Relaxed structures from a DFT study of the reaction As4(g) → As4* (adsorption of a growth species) on clean Si(001)-2×1

They can include metastable forms and reference structures, such as a clean host or a free molecule. Learned potentials proposed many of the starting structures, and made any amorphous part.

A slab (As4H32Si112), relaxed in r2SCAN+rVV10 with the first 64 atoms held:
148
Lattice="15.3748 0 0 0 15.3748 0 0 0 25" pbc="T T F"
H 1.922 0.789 6
H 5.766 0.789 6
H 9.609 0.789 6
H 13.453 0.789 6
H 1.922 3.055 6
H 5.766 3.055 6
H 9.609 3.055 6
H 13.453 3.055 6
H 1.922 4.633 6
H 5.766 4.633 6
H 9.609 4.633 6
H 13.453 4.633 6
H 1.922 6.899 6
H 5.766 6.899 6
H 9.609 6.899 6
H 13.453 6.899 6
H 1.922 8.476 6
H 5.766 8.476 6
H 9.609 8.476 6
H 13.453 8.476 6
H 1.922 10.742 6
H 5.766 10.742 6
H 9.609 10.742 6
H 13.453 10.742 6
H 1.922 12.32 6
H 5.766 12.32 6
H 9.609 12.32 6
H 13.453 12.32 6
H 1.922 14.586 6
H 5.766 14.586 6
H 9.609 14.586 6
H 13.453 14.586 6
Si 1.922 1.922 6.968
Si 5.766 1.922 6.968
Si 9.609 1.922 6.968
Si 13.453 1.922 6.968
Si 1.922 5.766 6.968
Si 5.766 5.766 6.968
Si 9.609 5.766 6.968
Si 13.453 5.766 6.968
Si 1.922 9.609 6.968
Si 5.766 9.609 6.968
Si 9.609 9.609 6.968
Si 13.453 9.609 6.968
Si 1.922 13.453 6.968
Si 5.766 13.453 6.968
Si 9.609 13.453 6.968
Si 13.453 13.453 6.968
Si 0 1.922 8.327
Si 3.844 1.922 8.327
Si 7.687 1.922 8.327
Si 11.531 1.922 8.327
Si 0 5.766 8.327
Si 3.844 5.766 8.327
Si 7.687 5.766 8.327
Si 11.531 5.766 8.327
Si 0 9.609 8.327
Si 3.844 9.609 8.327
Si 7.687 9.609 8.327
Si 11.531 9.609 8.327
Si 0 13.453 8.327
Si 3.844 13.453 8.327
Si 7.687 13.453 8.327
Si 11.531 13.453 8.327
Si 3.911 0 9.681
Si 7.673 0 9.682
Si 11.589 0 9.682
Si 15.354 0 9.69
Si 3.86 3.846 9.69
Si 7.64 3.842 9.681
Si 11.547 3.84 9.681
Si 15.305 3.848 9.692
Si 3.91 7.687 9.676
Si 7.68 7.687 9.681
Si 11.594 7.687 9.675
Si 15.343 7.687 9.686
Si 3.86 11.529 9.689
Si 7.641 11.533 9.68
Si 11.547 11.535 9.681
Si 15.304 11.528 9.69
Si 1.956 0 10.939
Si 9.636 -0.001 10.942
Si 9.593 3.844 10.949
Si 1.947 7.686 10.923
Si 9.649 7.688 10.935
Si 9.593 11.53 10.95
Si 1.887 3.851 10.957
Si 1.886 11.528 10.953
Si 5.796 0 11.139
Si 13.473 0 11.147
Si 5.747 3.835 11.126
Si 5.795 7.686 11.127
Si 13.467 7.687 11.148
Si 5.749 11.541 11.123
Si 13.412 11.527 11.15
Si 13.413 3.848 11.151
Si 1.922 1.921 12.278
Si 9.609 1.917 12.268
Si 1.919 5.793 12.283
Si 9.625 5.767 12.253
Si 1.914 9.585 12.272
Si 9.624 9.607 12.255
Si 1.921 13.454 12.278
Si 9.609 13.456 12.268
Si 5.779 1.92 12.545
Si 5.821 5.755 12.518
Si 5.821 9.62 12.512
Si 5.779 13.454 12.545
Si 13.429 1.922 12.557
Si 13.396 5.771 12.566
Si 13.396 9.604 12.563
Si 13.429 13.452 12.558
Si 7.849 5.715 13.745
Si 3.792 9.577 13.738
Si 7.845 9.659 13.746
Si 3.754 1.803 13.804
Si 11.405 1.821 13.817
Si 0.092 2.016 13.799
Si 7.797 2.033 13.807
Si 0.063 5.661 13.801
Si 3.795 5.795 13.758
Si 0.064 9.709 13.795
Si 7.797 13.339 13.807
Si 0.091 13.351 13.801
Si 3.753 13.567 13.804
Si 11.404 13.555 13.818
Si 11.379 5.913 13.851
Si 11.38 9.466 13.851
Si 8.671 -0.001 14.543
Si 2.846 3.815 14.537
Si 10.515 3.862 14.525
Si 10.514 11.515 14.527
Si 2.847 11.554 14.535
Si 0.991 15.371 14.542
Si 0.871 7.686 14.58
Si 8.424 7.688 14.919
Si 3.25 7.694 15.041
Si 0.622 3.841 15.244
Si 8.292 3.884 15.214
Si 0.621 11.525 15.245
Si 8.29 11.488 15.215
Si 10.891 0.001 15.271
Si 3.219 15.372 15.266
Si 10.856 7.69 15.399
As 6.21 7.672 15.859
As 3.383 7.89 17.446
As 5.482 9.155 17.67
As 5.477 6.738 18.003

A slab (As4H32Si112), relaxed in r2SCAN+rVV10 with the first 64 atoms held:
148
Lattice="15.3748 0 0 0 15.3748 0 0 0 25" pbc="T T F"
H 1.922 0.789 6
H 5.766 0.789 6
H 9.609 0.789 6
H 13.453 0.789 6
H 1.922 3.055 6
H 5.766 3.055 6
H 9.609 3.055 6
H 13.453 3.055 6
H 1.922 4.633 6
H 5.766 4.633 6
H 9.609 4.633 6
H 13.453 4.633 6
H 1.922 6.899 6
H 5.766 6.899 6
H 9.609 6.899 6
H 13.453 6.899 6
H 1.922 8.476 6
H 5.766 8.476 6
H 9.609 8.476 6
H 13.453 8.476 6
H 1.922 10.742 6
H 5.766 10.742 6
H 9.609 10.742 6
H 13.453 10.742 6
H 1.922 12.32 6
H 5.766 12.32 6
H 9.609 12.32 6
H 13.453 12.32 6
H 1.922 14.586 6
H 5.766 14.586 6
H 9.609 14.586 6
H 13.453 14.586 6
Si 1.922 1.922 6.968
Si 5.766 1.922 6.968
Si 9.609 1.922 6.968
Si 13.453 1.922 6.968
Si 1.922 5.766 6.968
Si 5.766 5.766 6.968
Si 9.609 5.766 6.968
Si 13.453 5.766 6.968
Si 1.922 9.609 6.968
Si 5.766 9.609 6.968
Si 9.609 9.609 6.968
Si 13.453 9.609 6.968
Si 1.922 13.453 6.968
Si 5.766 13.453 6.968
Si 9.609 13.453 6.968
Si 13.453 13.453 6.968
Si 0 1.922 8.327
Si 3.844 1.922 8.327
Si 7.687 1.922 8.327
Si 11.531 1.922 8.327
Si 0 5.766 8.327
Si 3.844 5.766 8.327
Si 7.687 5.766 8.327
Si 11.531 5.766 8.327
Si 0 9.609 8.327
Si 3.844 9.609 8.327
Si 7.687 9.609 8.327
Si 11.531 9.609 8.327
Si 0 13.453 8.327
Si 3.844 13.453 8.327
Si 7.687 13.453 8.327
Si 11.531 13.453 8.327
Si 3.902 0 9.682
Si 7.666 0 9.689
Si 11.598 0 9.681
Si 15.36 0 9.682
Si 3.859 3.84 9.681
Si 7.617 3.847 9.691
Si 11.548 3.846 9.689
Si 15.328 3.842 9.681
Si 3.906 7.687 9.675
Si 7.656 7.688 9.686
Si 11.597 7.688 9.676
Si 15.366 7.688 9.681
Si 3.86 11.535 9.681
Si 7.618 11.527 9.692
Si 11.548 11.528 9.69
Si 15.327 11.533 9.681
Si 1.949 0 10.942
Si 9.643 -0.001 10.939
Si 1.961 7.687 10.935
Si 9.635 7.688 10.923
Si 1.905 11.53 10.95
Si 1.906 3.845 10.951
Si 9.574 3.846 10.953
Si 9.575 11.524 10.957
Si 5.786 0.001 11.146
Si 13.483 0.001 11.139
Si 5.725 3.848 11.149
Si 13.436 3.834 11.125
Si 5.78 7.688 11.148
Si 13.482 7.688 11.127
Si 13.435 11.54 11.126
Si 5.726 11.527 11.15
Si 1.922 1.918 12.269
Si 9.608 1.92 12.279
Si 1.938 5.767 12.256
Si 9.603 5.789 12.273
Si 1.937 9.607 12.254
Si 9.605 9.581 12.283
Si 1.922 13.457 12.268
Si 9.609 13.453 12.277
Si 13.466 1.921 12.546
Si 13.508 5.755 12.514
Si 13.508 9.62 12.518
Si 13.466 13.455 12.546
Si 5.742 1.923 12.555
Si 5.709 5.771 12.563
Si 5.709 9.604 12.564
Si 5.743 13.453 12.556
Si 0.158 5.716 13.746
Si 11.479 5.799 13.743
Si 0.161 9.659 13.746
Si 3.719 1.821 13.819
Si 11.439 1.811 13.805
Si 0.109 2.033 13.808
Si 7.778 2.021 13.8
Si 7.752 5.667 13.793
Si 3.691 9.463 13.85
Si 11.482 9.582 13.756
Si 7.749 9.714 13.802
Si 0.11 13.341 13.807
Si 7.78 13.359 13.8
Si 3.719 13.555 13.817
Si 11.439 13.575 13.804
Si 3.694 5.91 13.852
Si 0.986 0 14.546
Si 8.674 0.003 14.548
Si 10.531 3.824 14.538
Si 2.829 3.861 14.526
Si 2.829 11.514 14.525
Si 10.533 11.563 14.537
Si 8.558 7.69 14.581
Si 0.737 7.686 14.921
Si 10.938 7.685 15.042
Si 8.304 3.85 15.242
Si 0.605 3.885 15.212
Si 0.607 11.49 15.213
Si 8.31 11.534 15.244
Si 3.209 0 15.272
Si 10.905 0.005 15.266
Si 3.17 7.687 15.399
As 13.897 7.701 15.857
As 11.07 7.525 17.45
As 13.167 6.264 17.704
As 13.166 8.688 17.978

A slab (As4H32Si112), relaxed in r2SCAN+rVV10 with the first 64 atoms held:
148
Lattice="15.3748 0 0 0 15.3748 0 0 0 25" pbc="T T F"
H 1.922 0.789 6
H 5.766 0.789 6
H 9.609 0.789 6
H 13.453 0.789 6
H 1.922 3.055 6
H 5.766 3.055 6
H 9.609 3.055 6
H 13.453 3.055 6
H 1.922 4.633 6
H 5.766 4.633 6
H 9.609 4.633 6
H 13.453 4.633 6
H 1.922 6.899 6
H 5.766 6.899 6
H 9.609 6.899 6
H 13.453 6.899 6
H 1.922 8.476 6
H 5.766 8.476 6
H 9.609 8.476 6
H 13.453 8.476 6
H 1.922 10.742 6
H 5.766 10.742 6
H 9.609 10.742 6
H 13.453 10.742 6
H 1.922 12.32 6
H 5.766 12.32 6
H 9.609 12.32 6
H 13.453 12.32 6
H 1.922 14.586 6
H 5.766 14.586 6
H 9.609 14.586 6
H 13.453 14.586 6
Si 1.922 1.922 6.968
Si 5.766 1.922 6.968
Si 9.609 1.922 6.968
Si 13.453 1.922 6.968
Si 1.922 5.766 6.968
Si 5.766 5.766 6.968
Si 9.609 5.766 6.968
Si 13.453 5.766 6.968
Si 1.922 9.609 6.968
Si 5.766 9.609 6.968
Si 9.609 9.609 6.968
Si 13.453 9.609 6.968
Si 1.922 13.453 6.968
Si 5.766 13.453 6.968
Si 9.609 13.453 6.968
Si 13.453 13.453 6.968
Si 0 1.922 8.327
Si 3.844 1.922 8.327
Si 7.687 1.922 8.327
Si 11.531 1.922 8.327
Si 0 5.766 8.327
Si 3.844 5.766 8.327
Si 7.687 5.766 8.327
Si 11.531 5.766 8.327
Si 0 9.609 8.327
Si 3.844 9.609 8.327
Si 7.687 9.609 8.327
Si 11.531 9.609 8.327
Si 0 13.453 8.327
Si 3.844 13.453 8.327
Si 7.687 13.453 8.327
Si 11.531 13.453 8.327
Si 3.862 0 9.693
Si 7.628 0 9.68
Si 11.546 0 9.687
Si 15.31 0 9.684
Si 3.894 3.846 9.686
Si 7.677 3.84 9.681
Si 11.58 3.839 9.682
Si 15.342 3.848 9.697
Si 3.879 7.687 9.675
Si 7.642 7.687 9.674
Si 11.56 7.687 9.673
Si 15.315 7.687 9.682
Si 3.894 11.528 9.686
Si 7.678 11.534 9.681
Si 11.58 11.535 9.682
Si 15.342 11.527 9.697
Si 1.887 0 10.949
Si 9.578 -0.001 10.943
Si 1.909 7.688 10.922
Si 9.601 7.687 10.924
Si 9.636 3.842 10.957
Si 1.935 3.85 10.961
Si 1.935 11.525 10.961
Si 9.636 11.532 10.957
Si 5.745 0 11.145
Si 13.426 0 11.146
Si 5.793 3.831 11.118
Si 5.758 7.687 11.126
Si 13.433 7.687 11.14
Si 5.793 11.543 11.119
Si 13.456 3.849 11.153
Si 13.457 11.526 11.153
Si 9.685 5.776 12.246
Si 9.684 9.598 12.246
Si 1.926 1.922 12.289
Si 9.608 1.915 12.274
Si 1.982 5.797 12.282
Si 1.982 9.579 12.282
Si 1.927 13.454 12.289
Si 9.608 13.459 12.275
Si 5.788 5.747 12.508
Si 5.788 9.627 12.508
Si 5.789 13.451 12.55
Si 5.789 1.923 12.55
Si 13.441 1.922 12.558
Si 13.364 5.778 12.559
Si 13.364 9.597 12.559
Si 13.441 13.452 12.557
Si 7.835 5.807 13.697
Si 7.834 9.566 13.697
Si 0.097 1.814 13.819
Si 7.806 1.809 13.822
Si 3.763 2.026 13.804
Si 11.418 2.022 13.816
Si 3.785 5.694 13.788
Si 0.049 5.769 13.762
Si 0.048 9.605 13.763
Si 3.785 9.681 13.788
Si 3.763 13.349 13.804
Si 11.418 13.353 13.815
Si 0.097 13.56 13.818
Si 7.806 13.565 13.822
Si 11.362 5.835 13.874
Si 11.362 9.541 13.873
Si 2.879 0 14.544
Si 1.074 3.811 14.524
Si 8.721 3.826 14.535
Si 8.719 11.547 14.536
Si 1.074 11.563 14.524
Si 10.53 0 14.554
Si 1.065 7.687 14.568
Si 3.467 7.687 15.011
Si 8.537 7.686 14.962
Si 3.282 3.866 15.237
Si 10.928 3.886 15.197
Si 3.282 11.509 15.238
Si 10.927 11.489 15.195
Si 0.653 -0.001 15.252
Si 8.305 -0.001 15.286
Si 10.953 7.687 15.346
As 6.285 7.686 15.878
As 3.466 7.697 17.429
As 5.552 6.48 17.88
As 5.552 8.92 17.863

A slab (As4H32Si112), relaxed in r2SCAN+rVV10 with the first 64 atoms held:
148
Lattice="15.3748 0 0 0 15.3748 0 0 0 25" pbc="T T F"
H 1.922 0.789 6
H 5.766 0.789 6
H 9.609 0.789 6
H 13.453 0.789 6
H 1.922 3.055 6
H 5.766 3.055 6
H 9.609 3.055 6
H 13.453 3.055 6
H 1.922 4.633 6
H 5.766 4.633 6
H 9.609 4.633 6
H 13.453 4.633 6
H 1.922 6.899 6
H 5.766 6.899 6
H 9.609 6.899 6
H 13.453 6.899 6
H 1.922 8.476 6
H 5.766 8.476 6
H 9.609 8.476 6
H 13.453 8.476 6
H 1.922 10.742 6
H 5.766 10.742 6
H 9.609 10.742 6
H 13.453 10.742 6
H 1.922 12.32 6
H 5.766 12.32 6
H 9.609 12.32 6
H 13.453 12.32 6
H 1.922 14.586 6
H 5.766 14.586 6
H 9.609 14.586 6
H 13.453 14.586 6
Si 1.922 1.922 6.968
Si 5.766 1.922 6.968
Si 9.609 1.922 6.968
Si 13.453 1.922 6.968
Si 1.922 5.766 6.968
Si 5.766 5.766 6.968
Si 9.609 5.766 6.968
Si 13.453 5.766 6.968
Si 1.922 9.609 6.968
Si 5.766 9.609 6.968
Si 9.609 9.609 6.968
Si 13.453 9.609 6.968
Si 1.922 13.453 6.968
Si 5.766 13.453 6.968
Si 9.609 13.453 6.968
Si 13.453 13.453 6.968
Si 0 1.922 8.327
Si 3.844 1.922 8.327
Si 7.687 1.922 8.327
Si 11.531 1.922 8.327
Si 0 5.766 8.327
Si 3.844 5.766 8.327
Si 7.687 5.766 8.327
Si 11.531 5.766 8.327
Si 0 9.609 8.327
Si 3.844 9.609 8.327
Si 7.687 9.609 8.327
Si 11.531 9.609 8.327
Si 0 13.453 8.327
Si 3.844 13.453 8.327
Si 7.687 13.453 8.327
Si 11.531 13.453 8.327
Si 3.908 0 9.683
Si 7.666 0.004 9.681
Si 15.36 0.001 9.682
Si 3.867 3.844 9.685
Si 7.635 3.842 9.689
Si 11.552 3.843 9.684
Si 15.318 3.845 9.678
Si 3.908 7.686 9.683
Si 7.675 7.685 9.688
Si 11.588 7.689 9.686
Si 15.355 7.689 9.688
Si 3.857 11.53 9.685
Si 7.617 11.531 9.677
Si 11.54 11.533 9.688
Si 15.313 11.529 9.675
Si 11.587 15.373 9.683
Si 1.897 3.845 10.937
Si 1.953 7.691 10.942
Si 1.886 11.529 10.941
Si 9.564 11.529 10.942
Si 1.953 15.373 10.941
Si 9.627 15.366 10.94
Si 9.593 3.841 10.957
Si 9.638 7.696 10.956
Si 5.745 3.844 11.145
Si 13.433 3.852 11.133
Si 5.795 7.684 11.141
Si 13.476 7.697 11.144
Si 5.732 11.525 11.14
Si 13.431 11.524 11.127
Si 5.794 15.371 11.144
Si 13.481 15.373 11.131
Si 1.931 1.923 12.263
Si 9.625 1.902 12.276
Si 1.927 5.766 12.264
Si 9.624 5.768 12.281
Si 1.916 9.611 12.275
Si 9.602 9.619 12.279
Si 1.918 13.45 12.27
Si 9.577 13.452 12.263
Si 13.483 1.926 12.528
Si 13.463 5.771 12.545
Si 5.769 9.603 12.548
Si 5.764 13.446 12.549
Si 13.461 13.446 12.524
Si 5.769 1.922 12.551
Si 5.776 5.763 12.558
Si 13.435 9.62 12.557
Si 11.406 13.443 13.698
Si 3.74 1.817 13.807
Si 11.472 1.863 13.788
Si 0.118 2.034 13.797
Si 7.803 2.019 13.801
Si 0.112 5.659 13.798
Si 7.809 5.662 13.813
Si 3.74 5.871 13.804
Si 11.451 5.899 13.815
Si 3.742 9.498 13.801
Si 11.389 9.59 13.779
Si 0.091 9.714 13.805
Si 7.787 9.725 13.809
Si 0.096 13.343 13.801
Si 7.772 13.285 13.826
Si 3.737 13.559 13.799
Si 2.845 3.845 14.536
Si 0.987 7.69 14.538
Si 8.682 7.708 14.522
Si 2.865 11.527 14.534
Si 8.606 15.329 14.508
Si 0.982 15.371 14.533
Si 10.567 3.874 14.556
Si 10.7 11.54 15.02
Si 10.879 15.325 15.049
Si 10.908 7.748 15.203
Si 0.637 11.529 15.249
Si 0.62 3.846 15.266
Si 8.345 3.836 15.251
Si 3.211 7.686 15.259
Si 8.285 11.498 15.322
Si 3.205 15.372 15.256
As 11.22 13.303 16.817
As 11.946 10.537 17.08
As 13.414 12.464 17.446
As 11.504 12.02 18.938

A slab (As4H32Si112), relaxed in r2SCAN+rVV10 with the first 64 atoms held:
148
Lattice="15.3748 0 0 0 15.3748 0 0 0 25" pbc="T T F"
H 1.922 0.789 6
H 5.766 0.789 6
H 9.609 0.789 6
H 13.453 0.789 6
H 1.922 3.055 6
H 5.766 3.055 6
H 9.609 3.055 6
H 13.453 3.055 6
H 1.922 4.633 6
H 5.766 4.633 6
H 9.609 4.633 6
H 13.453 4.633 6
H 1.922 6.899 6
H 5.766 6.899 6
H 9.609 6.899 6
H 13.453 6.899 6
H 1.922 8.476 6
H 5.766 8.476 6
H 9.609 8.476 6
H 13.453 8.476 6
H 1.922 10.742 6
H 5.766 10.742 6
H 9.609 10.742 6
H 13.453 10.742 6
H 1.922 12.32 6
H 5.766 12.32 6
H 9.609 12.32 6
H 13.453 12.32 6
H 1.922 14.586 6
H 5.766 14.586 6
H 9.609 14.586 6
H 13.453 14.586 6
Si 1.922 1.922 6.968
Si 5.766 1.922 6.968
Si 9.609 1.922 6.968
Si 13.453 1.922 6.968
Si 1.922 5.766 6.968
Si 5.766 5.766 6.968
Si 9.609 5.766 6.968
Si 13.453 5.766 6.968
Si 1.922 9.609 6.968
Si 5.766 9.609 6.968
Si 9.609 9.609 6.968
Si 13.453 9.609 6.968
Si 1.922 13.453 6.968
Si 5.766 13.453 6.968
Si 9.609 13.453 6.968
Si 13.453 13.453 6.968
Si 0 1.922 8.327
Si 3.844 1.922 8.327
Si 7.687 1.922 8.327
Si 11.531 1.922 8.327
Si 0 5.766 8.327
Si 3.844 5.766 8.327
Si 7.687 5.766 8.327
Si 11.531 5.766 8.327
Si 0 9.609 8.327
Si 3.844 9.609 8.327
Si 7.687 9.609 8.327
Si 11.531 9.609 8.327
Si 0 13.453 8.327
Si 3.844 13.453 8.327
Si 7.687 13.453 8.327
Si 11.531 13.453 8.327
Si 3.86 0.001 9.683
Si 7.632 -0.001 9.685
Si 11.551 0.003 9.679
Si 15.311 -0.001 9.682
Si 3.901 3.845 9.679
Si 7.665 3.843 9.686
Si 11.582 3.842 9.688
Si 15.352 3.844 9.683
Si 3.864 7.689 9.689
Si 7.629 7.688 9.687
Si 11.543 7.685 9.687
Si 15.311 7.687 9.682
Si 3.907 11.529 9.676
Si 7.678 11.533 9.689
Si 11.601 11.53 9.677
Si 15.363 11.53 9.685
Si 1.946 3.845 10.939
Si 1.891 7.69 10.942
Si 1.958 11.529 10.94
Si 9.655 11.531 10.942
Si 1.891 15.373 10.94
Si 9.592 15.366 10.942
Si 9.625 3.84 10.957
Si 9.58 7.696 10.956
Si 5.738 0.001 11.135
Si 13.474 3.846 11.14
Si 5.785 3.851 11.137
Si 5.742 7.696 11.148
Si 13.423 7.686 11.138
Si 5.787 11.526 11.129
Si 13.487 11.525 11.137
Si 13.423 15.37 11.139
Si 1.911 1.922 12.263
Si 9.595 1.903 12.277
Si 1.914 5.766 12.267
Si 9.595 5.768 12.28
Si 1.927 9.611 12.274
Si 9.618 9.619 12.279
Si 1.927 13.451 12.269
Si 9.645 13.453 12.265
Si 5.735 1.927 12.538
Si 13.449 1.922 12.543
Si 13.45 9.604 12.546
Si 5.758 13.447 12.528
Si 13.454 13.445 12.543
Si 5.755 5.77 12.552
Si 13.443 5.765 12.551
Si 5.783 9.621 12.559
Si 7.816 13.446 13.7
Si 0.098 1.813 13.801
Si 7.752 1.865 13.794
Si 3.718 2.033 13.803
Si 11.42 2.021 13.797
Si 3.727 5.658 13.802
Si 11.414 5.665 13.807
Si 0.098 5.872 13.803
Si 7.771 5.893 13.819
Si 0.102 9.496 13.8
Si 7.831 9.59 13.779
Si 3.75 9.715 13.807
Si 11.434 9.728 13.808
Si 3.745 13.348 13.805
Si 11.451 13.286 13.826
Si 0.105 13.556 13.793
Si 0.98 3.843 14.537
Si 2.852 7.691 14.539
Si 10.545 7.709 14.522
Si 0.976 11.526 14.534
Si 10.626 15.331 14.514
Si 2.844 15.372 14.536
Si 8.671 3.873 14.559
Si 8.522 11.54 15.018
Si 8.352 15.326 15.053
Si 8.318 7.747 15.198
Si 3.205 11.531 15.249
Si 3.205 3.846 15.266
Si 10.896 3.838 15.252
Si 0.627 7.686 15.261
Si 10.938 11.499 15.324
Si 0.617 15.369 15.256
As 7.997 13.294 16.818
As 7.278 10.527 17.078
As 5.806 12.448 17.454
As 7.723 12.006 18.937

A slab (As4H32Si112), relaxed in r2SCAN+rVV10 with the first 64 atoms held:
148
Lattice="15.3748 0 0 0 15.3748 0 0 0 25" pbc="T T F"
H 1.922 0.789 6
H 5.766 0.789 6
H 9.609 0.789 6
H 13.453 0.789 6
H 1.922 3.055 6
H 5.766 3.055 6
H 9.609 3.055 6
H 13.453 3.055 6
H 1.922 4.633 6
H 5.766 4.633 6
H 9.609 4.633 6
H 13.453 4.633 6
H 1.922 6.899 6
H 5.766 6.899 6
H 9.609 6.899 6
H 13.453 6.899 6
H 1.922 8.476 6
H 5.766 8.476 6
H 9.609 8.476 6
H 13.453 8.476 6
H 1.922 10.742 6
H 5.766 10.742 6
H 9.609 10.742 6
H 13.453 10.742 6
H 1.922 12.32 6
H 5.766 12.32 6
H 9.609 12.32 6
H 13.453 12.32 6
H 1.922 14.586 6
H 5.766 14.586 6
H 9.609 14.586 6
H 13.453 14.586 6
Si 1.922 1.922 6.968
Si 5.766 1.922 6.968
Si 9.609 1.922 6.968
Si 13.453 1.922 6.968
Si 1.922 5.766 6.968
Si 5.766 5.766 6.968
Si 9.609 5.766 6.968
Si 13.453 5.766 6.968
Si 1.922 9.609 6.968
Si 5.766 9.609 6.968
Si 9.609 9.609 6.968
Si 13.453 9.609 6.968
Si 1.922 13.453 6.968
Si 5.766 13.453 6.968
Si 9.609 13.453 6.968
Si 13.453 13.453 6.968
Si 0 1.922 8.327
Si 3.844 1.922 8.327
Si 7.687 1.922 8.327
Si 11.531 1.922 8.327
Si 0 5.766 8.327
Si 3.844 5.766 8.327
Si 7.687 5.766 8.327
Si 11.531 5.766 8.327
Si 0 9.609 8.327
Si 3.844 9.609 8.327
Si 7.687 9.609 8.327
Si 11.531 9.609 8.327
Si 0 13.453 8.327
Si 3.844 13.453 8.327
Si 7.687 13.453 8.327
Si 11.531 13.453 8.327
Si 3.901 0.001 9.679
Si 7.666 -0.001 9.685
Si 15.352 0 9.684
Si 3.863 3.845 9.689
Si 7.629 3.845 9.687
Si 11.542 3.841 9.688
Si 15.31 3.843 9.682
Si 3.906 7.685 9.676
Si 7.679 7.689 9.689
Si 11.602 7.687 9.677
Si 15.363 7.687 9.685
Si 3.86 11.532 9.682
Si 7.632 11.53 9.684
Si 11.552 11.535 9.679
Si 15.311 11.53 9.682
Si 11.582 15.373 9.688
Si 1.946 0.001 10.939
Si 1.891 3.846 10.942
Si 1.958 7.685 10.941
Si 9.655 7.686 10.942
Si 1.892 11.529 10.94
Si 9.592 11.522 10.941
Si 9.58 3.853 10.957
Si 9.625 15.371 10.957
Si 5.785 0.008 11.136
Si 13.475 0.002 11.141
Si 13.423 3.842 11.139
Si 5.742 3.853 11.147
Si 5.787 7.681 11.128
Si 13.487 7.681 11.138
Si 5.738 11.531 11.134
Si 13.424 11.526 11.14
Si 1.914 1.922 12.267
Si 9.595 1.924 12.28
Si 1.927 5.767 12.274
Si 9.618 5.776 12.28
Si 1.926 9.607 12.269
Si 9.645 9.609 12.264
Si 9.594 13.433 12.276
Si 1.911 13.453 12.263
Si 13.449 5.76 12.547
Si 5.758 9.603 12.526
Si 13.455 9.601 12.545
Si 5.735 13.458 12.536
Si 13.45 13.453 12.544
Si 5.755 1.927 12.55
Si 13.443 1.922 12.552
Si 5.783 5.777 12.559
Si 7.815 9.6 13.698
Si 3.728 1.815 13.801
Si 11.412 1.821 13.807
Si 0.098 2.028 13.804
Si 7.771 2.051 13.819
Si 0.102 5.652 13.8
Si 7.831 5.745 13.78
Si 3.751 5.87 13.806
Si 11.434 5.884 13.81
Si 11.45 9.442 13.826
Si 3.746 9.503 13.804
Si 0.105 9.713 13.795
Si 0.1 13.344 13.802
Si 7.751 13.397 13.792
Si 3.72 13.564 13.802
Si 11.42 13.554 13.796
Si 0.983 0 14.537
Si 2.852 3.847 14.539
Si 10.542 3.866 14.522
Si 0.975 7.682 14.533
Si 2.85 11.528 14.537
Si 10.629 11.488 14.512
Si 8.669 0.031 14.558
Si 8.522 7.697 15.02
Si 8.352 11.482 15.046
Si 8.316 3.903 15.202
Si 3.204 7.686 15.248
Si 3.207 0.003 15.266
Si 0.627 3.843 15.262
Si 10.938 7.656 15.327
Si 0.623 11.525 15.257
Si 10.894 15.37 15.252
As 8.006 9.465 16.809
As 7.258 6.703 17.076
As 5.802 8.642 17.425
As 7.7 8.186 18.932
